Relaxed crystal structures

LiCeSn (P63mc), relaxed in r2SCAN:
{"group": "P6_3mc", "cell": {"a": 4.795, "c": 7.946}, "sites": [["Ce", "2a", 0, 0, 0], ["Li", "2b", "1/3", "2/3", 0.2288], ["Sn", "2b", "1/3", "2/3", 0.7655]]}
